Relaxed structures from a DFT study of rutile TiO2 with 2 Y for Ti and 1 O vacancy in 8 formula units; lowest arrangement found, (110) film clamped to the lattice of SnO2

They can include metastable forms, forms that only their symmetry keeps from distorting, and reference structures, such as a clean host or a free molecule. Many lattices were held, and may come from another functional. Learned potentials proposed many of the starting structures, and made any amorphous part.

A crystal, started in the rutile structure (Ti6Y2O15), relaxed in PBEsol while clamped as a (110) film:
{"group": "Imm2", "cell": {"a": 6.375, "b": 12.872, "c": 6.974}, "sites": [["O", "2a", 0, 0, 0.3216], ["O", "2b", 0, 0.5, 0.3075], ["O", "2b", 0, 0.5, 0.6806], ["O", "4d", 0, 0.2493, 0.3051], ["O", "4d", 0, 0.2577, 0.6595], ["O", "8e", 0.1998, 0.1072, 0.9952], ["O", "8e", 0.2128, 0.3905, 0.0111], ["Ti", "2a", 0, 0, 0.0632], ["Ti", "2b", 0, 0.5, 0.0497], ["Ti", "4d", 0, 0.1445, 0.4683], ["Ti", "4d", 0, 0.3853, 0.5173], ["Y", "4d", 0, 0.2492, 0.9798]]}

A crystal, started in the rutile structure (Ti6Y2O15), relaxed in r2SCAN+rVV10 while clamped as a (110) film:
{"group": "Imm2", "cell": {"a": 6.358, "b": 12.828, "c": 6.986}, "sites": [["O", "2a", 0, 0, 0.3193], ["O", "2b", 0, 0.5, 0.3078], ["O", "2b", 0, 0.5, 0.6825], ["O", "4d", 0, 0.2487, 0.3057], ["O", "4d", 0, 0.258, 0.6597], ["O", "8e", 0.2001, 0.1071, 0.993], ["O", "8e", 0.2134, 0.3908, 0.0133], ["Ti", "2a", 0, 0, 0.061], ["Ti", "2b", 0, 0.5, 0.051], ["Ti", "4d", 0, 0.1436, 0.4688], ["Ti", "4d", 0, 0.3852, 0.5171], ["Y", "4d", 0, 0.2495, 0.9793]]}

A crystal, started in the rutile structure (Ti6Y2O15), relaxed in LDA while clamped as a (110) film:
{"group": "Imm2", "cell": {"a": 6.342, "b": 12.79, "c": 6.869}, "sites": [["O", "2a", 0, 0, 0.3247], ["O", "2b", 0, 0.5, 0.3069], ["O", "2b", 0, 0.5, 0.6836], ["O", "4d", 0, 0.2516, 0.306], ["O", "4d", 0, 0.2572, 0.66], ["O", "8e", 0.1999, 0.107, 0.9963], ["O", "8e", 0.2128, 0.3904, 0.0095], ["Ti", "2a", 0, 0, 0.0636], ["Ti", "2b", 0, 0.5, 0.0441], ["Ti", "4d", 0, 0.1448, 0.4685], ["Ti", "4d", 0, 0.3853, 0.5158], ["Y", "4d", 0, 0.2491, 0.9806]]}
